Relaxed structures from a DFT study of the aqueous equilibrium [Fe(NH2OH)(H2O)5]²⁺ ⇌ [Fe(NH2OH)(OH)(H2O)4]⁺ + H⁺; ligand, in any protonation state: hydroxylamine

They can include metastable forms and fragments. Learned potentials proposed many of the starting structures.

A dissolved species (1 Fe, 13 H, 1 N and 6 O atoms, charge +2, quintet), relaxed in B3LYP-D4 in a continuum of water:
21
pbc="F F F"
Fe 0.029 -0.277 -0.28
N -0.114 2.352 1.08
O 0.035 1.745 -0.158
H -0.893 3.028 1.068
H -0.31 1.643 1.813
O 0.012 -2.443 -0.322
O -2.083 -0.49 -0.807
O -0.477 -0.332 1.868
O 2.143 -0.54 0.226
O 0.523 -0.178 -2.389
H 0.74 2.865 1.348
H 0.866 -2.87 -0.499
H -0.62 -2.854 -0.935
H -2.367 -0.066 -1.633
H -2.73 -0.21 -0.139
H -1.359 -0.654 2.116
H 0.143 -0.768 2.475
H 2.78 -0.087 -0.349
H 2.4 -0.3 1.131
H -0.109 0.261 -2.981
H 1.393 0.176 -2.631

A dissolved species (1 Fe, 11 H, 1 N and 5 O atoms, charge +2, quintet), relaxed in B3LYP-D4 in a continuum of water:
18
pbc="F F F"
Fe -0.301 0.169 0.241
N 2.308 -1.13 -0.053
O 1.344 -0.733 0.862
H 3.209 -0.665 0.141
H 2.02 -0.89 -1.021
O 0.383 0.008 -1.815
O -1.1 0.403 2.21
O -0.462 2.242 0.001
O -2.06 -0.828 -0.301
H -0.625 0.967 2.841
H -2.099 -1.39 -1.092
H -1.088 2.744 0.549
H 0.601 0.814 -2.312
H -0.105 -0.563 -2.431
H -2.631 -1.243 0.366
H -0.498 2.634 -0.887
H -1.357 -0.391 2.706
H 2.461 -2.149 -0.003

A dissolved species (1 Fe, 13 H, 1 N and 6 O atoms, charge +2, quintet), relaxed in B3LYP-D4 in a continuum of water:
21
pbc="F F F"
Fe -0.087 -0.375 0.096
N -0.995 2.337 -0.646
O -1.433 1.035 -0.454
H -1.446 2.757 -1.473
H -1.22 2.933 0.167
O 1.505 1.013 -0.554
O -1.687 -1.709 0.703
O -0.019 -1.407 -1.83
O 1.383 -1.862 0.667
O 0.135 0.375 2.135
H 0.033 2.361 -0.787
H 2.165 1.297 0.099
H 2.005 0.79 -1.355
H -2.262 -2.049 -0.002
H -2.287 -1.408 1.403
H 0.246 -0.874 -2.597
H -0.824 -1.873 -2.107
H 2.034 -1.595 1.336
H 1.896 -2.25 -0.06
H -0.146 -0.206 2.86
H 1.006 0.712 2.398

A dissolved species (1 Fe, 13 H, 1 N and 6 O atoms, charge +2, quintet), relaxed in B3LYP-D4 in a continuum of water:
21
pbc="F F F"
Fe -0.352 -0.004 0.02
N 2.229 0.09 -1.434
O 0.853 0.083 -1.603
H 2.646 0.948 -1.828
H 2.475 0.044 -0.426
O -2.095 0.064 -1.265
O -1.557 -0.102 1.822
O -0.508 -2.187 0.088
O 1.465 -0.069 1.277
O -0.486 2.162 0.317
H 2.665 -0.716 -1.908
H -2.664 -0.722 -1.29
H -2.699 0.818 -1.17
H -2.099 0.68 2.014
H -2.16 -0.861 1.885
H -0.806 -2.621 -0.727
H 0.289 -2.67 0.359
H 1.613 0.662 1.898
H 1.639 -0.881 1.78
H 0.313 2.603 0.646
H -0.762 2.679 -0.457

A dissolved species (1 Fe, 13 H, 1 N and 6 O atoms, charge +2, quintet), relaxed in B3LYP-D4 in a continuum of water:
21
pbc="F F F"
Fe -0.35 -0.376 0.06
N 1.985 1.734 0.363
O 0.624 1.673 -0.058
H 1.869 0.16 1.156
H 2.12 2.646 0.811
O 1.334 -0.674 1.314
O -1.508 0.316 1.73
O 0.687 -1.01 -1.715
O -1.092 -2.356 0.324
O -1.882 0.363 -1.214
H 2.573 1.706 -0.477
H 0.487 2.258 -0.825
H 1.912 -1.421 1.094
H -1.61 1.275 1.846
H -2.388 -0.064 1.884
H 0.877 -1.957 -1.819
H 1.511 -0.551 -1.943
H -1.287 -2.9 -0.456
H -1.816 -2.516 0.951
H -1.634 0.578 -2.129
H -2.412 1.113 -0.896

A dissolved species with 12 outer waters (1 Fe, 37 H, 1 N and 18 O atoms, charge +2, quintet), relaxed in B3LYP-D4 in a continuum of water:
57
pbc="F F F"
Fe 0.001 -1.17 -0.518
N -0.377 1.062 1.478
O -0.103 0.832 0.125
H -1.255 1.611 1.571
H -0.516 0.144 1.94
O 0.216 -3.244 -0.982
O -2.103 -1.22 -1.176
O -0.755 -1.678 1.463
O 2.142 -1.253 -0.071
O 0.517 -0.571 -2.525
H 0.419 1.56 1.926
H 0.611 -3.748 -0.223
H -0.648 -3.67 -1.196
H -2.228 -0.577 -1.911
H -2.687 -0.946 -0.423
H -1.709 -1.675 1.655
H -0.242 -2.096 2.195
H 2.613 -0.664 -0.7
H 2.417 -0.969 0.833
H -0.193 -0.037 -2.945
H 1.363 -0.073 -2.576
O 1.145 -2.57 3.124
H 1.749 -1.794 3.025
H 1.101 -2.767 4.072
O 1.907 2.518 -0.508
H 1.159 1.886 -0.337
H 1.473 3.303 -0.908
O -1.866 0.649 -3.182
H -1.856 1.478 -2.637
H -2.363 0.846 -3.99
O -1.612 2.553 -1.295
H -1.032 3.328 -1.457
H -1.026 1.907 -0.814
O -3.405 -0.566 1.101
H -4.341 -0.799 1.191
H -3.371 0.419 1.14
O -2.375 -3.923 -1.581
H -2.453 -2.941 -1.548
H -2.545 -4.164 -2.504
O 2.959 0.56 -2.036
H 2.726 1.405 -1.574
H 3.763 0.73 -2.549
O 2.789 -0.467 2.477
H 3.723 -0.567 2.714
H 2.616 0.507 2.465
O -2.987 2.174 1.064
H -3.507 2.881 1.473
H -2.69 2.511 0.186
O 1.317 -4.511 1.15
H 2.244 -4.748 0.992
H 1.339 -3.861 1.89
O 2.159 2.18 2.206
H 2.253 2.5 1.277
H 2.419 2.913 2.783
O 0.335 4.571 -1.644
H 0.235 5.401 -1.152
H 0.535 4.842 -2.554

A dissolved species (1 Fe, 12 H, 1 N and 6 O atoms, charge +1, quintet), relaxed in B3LYP-D4 in a continuum of water:
20
pbc="F F F"
Fe -0.056 -0.102 0.27
N -0.071 -0.006 -1.983
O -0.462 -1.29 -2.465
H -0.731 0.671 -2.38
H 0.839 0.202 -2.405
O -2.082 0.788 0.401
O 0.019 -0.048 2.469
O -0.689 -1.967 0.02
O 2.121 -0.515 0.322
O 0.593 2.006 0.263
H -2.643 0.447 1.115
H -2.621 0.711 -0.402
H 0.863 0.213 2.87
H -0.652 0.493 2.916
H -0.089 -2.65 0.354
H -0.596 -1.788 -1.597
H 2.43 -1.097 1.035
H 2.492 -0.893 -0.492
H -0.067 2.633 -0.072
H 1.404 2.192 -0.237

A dissolved species (1 Fe, 12 H, 1 N and 6 O atoms, charge +1, quintet), relaxed in B3LYP-D4 in a continuum of water:
20
pbc="F F F"
Fe 0.253 -0.134 -0.182
N -2.02 1.518 0.47
O -0.937 1.421 -0.457
H -2.891 1.509 -0.073
H -1.973 2.447 0.901
O -1.05 -0.632 1.57
O 1.481 -1.894 0.255
O -0.867 -1.599 -1.42
O 1.506 0.294 -1.923
O 1.772 0.864 1.095
H -1.62 0.196 1.377
H -0.634 -0.473 2.43
H 1.976 -1.855 1.089
H 1.012 -2.744 0.27
H -1.005 -1.339 -2.345
H -1.751 -1.814 -1.083
H 2.081 1.074 -1.874
H 1.059 0.358 -2.782
H 1.447 1.133 1.969
H 2.161 1.667 0.714

A dissolved species (1 Fe, 10 H, 1 N and 5 O atoms, charge +1, quintet), relaxed in B3LYP-D4 in a continuum of water:
17
pbc="F F F"
Fe 0.383 -0.309 -0.424
N -0.115 1.077 2.15
O 0.484 1.218 0.905
H -0.741 1.872 2.35
H 0.591 1.039 2.902
O -0.946 -1.377 1.075
O 1.323 1.111 -1.843
O 1.482 -1.851 -0.73
O -1.387 -0.09 -1.61
H 2.182 -1.735 -1.389
H -1.821 -1.646 0.751
H -2.254 -0.244 -1.2
H 2.25 1.342 -1.671
H 1.293 0.855 -2.778
H -1.488 0.71 -2.151
H -0.675 0.202 2.188
H -0.561 -2.174 1.474

A dissolved species (1 Fe, 12 H, 1 N and 6 O atoms, charge +1, quintet), relaxed in B3LYP-D4 in a continuum of water:
20
pbc="F F F"
Fe 0.12 0.243 -0.079
N -0.022 -1.993 0.149
O 0.7 -2.58 -0.931
H -0.975 -2.367 0.104
H 0.389 -2.362 1.013
O 1.818 0.347 1.325
O -1.842 0.346 -1.11
O 1.235 -0.16 -1.674
O 0.183 2.449 -0.143
O -1.134 0.448 1.724
H 1.014 -1.757 -1.423
H 1.873 1.135 1.889
H 1.949 -0.405 1.923
H -1.968 1.093 -1.717
H -2.087 -0.441 -1.622
H 0.87 0.143 -2.517
H -0.352 2.87 -0.835
H 1.067 2.839 -0.234
H -2.044 0.125 1.627
H -0.794 0.026 2.529

A dissolved species with 12 outer waters (1 Fe, 36 H, 1 N and 18 O atoms, charge +1, quintet), relaxed in B3LYP-D4 in a continuum of water:
56
pbc="F F F"
Fe 0.322 0.214 -0.065
N 0.268 -0.035 -2.308
O -0.478 -1.23 -2.555
H -0.216 0.712 -2.814
H 1.177 -0.154 -2.767
O -1.638 1.263 -0.169
O 0.297 0.454 2.155
O -0.547 -1.614 -0.039
O 2.409 -0.577 0.03
O 1.246 2.169 -0.296
H -2.039 1.268 0.732
H -2.262 0.77 -0.759
H 0.833 1.249 2.395
H -0.63 0.666 2.42
H 0.008 -2.333 0.316
H -0.575 -1.595 -1.602
H 2.549 -0.864 0.963
H 2.533 -1.401 -0.504
H 0.646 2.813 -0.76
H 2.103 2.117 -0.786
O -2.354 1.062 2.467
H -2.936 0.27 2.628
H -2.7 1.776 3.022
O 2.186 -1.573 2.612
H 1.848 -2.386 2.175
H 1.415 -0.968 2.64
O -1.312 5.957 -0.002
H -2.264 6.088 0.133
H -0.937 5.971 0.893
O -0.744 3.593 -1.368
H -0.968 4.409 -0.867
H -1.268 2.872 -0.951
O 3.653 1.457 -1.33
H 3.418 0.665 -0.791
H 4.417 1.853 -0.885
O 1.314 -3.033 -3.593
H 0.581 -2.434 -3.31
H 0.889 -3.884 -3.78
O 1.288 -3.634 0.957
H 1.139 -4.581 1.095
H 1.849 -3.558 0.149
O 1.892 2.669 2.336
H 1.49 3.476 2.689
H 1.707 2.687 1.368
O -3.175 -0.275 -1.846
H -2.408 -0.61 -2.35
H -3.308 -0.968 -1.157
O -3.071 -2.078 0.255
H -2.061 -1.949 0.179
H -3.238 -3.012 0.058
O -3.849 -1.168 2.68
H -3.582 -1.583 1.817
H -3.525 -1.774 3.364
O 2.723 -2.951 -1.281
H 3.636 -3.235 -1.442
H 2.248 -3.041 -2.15
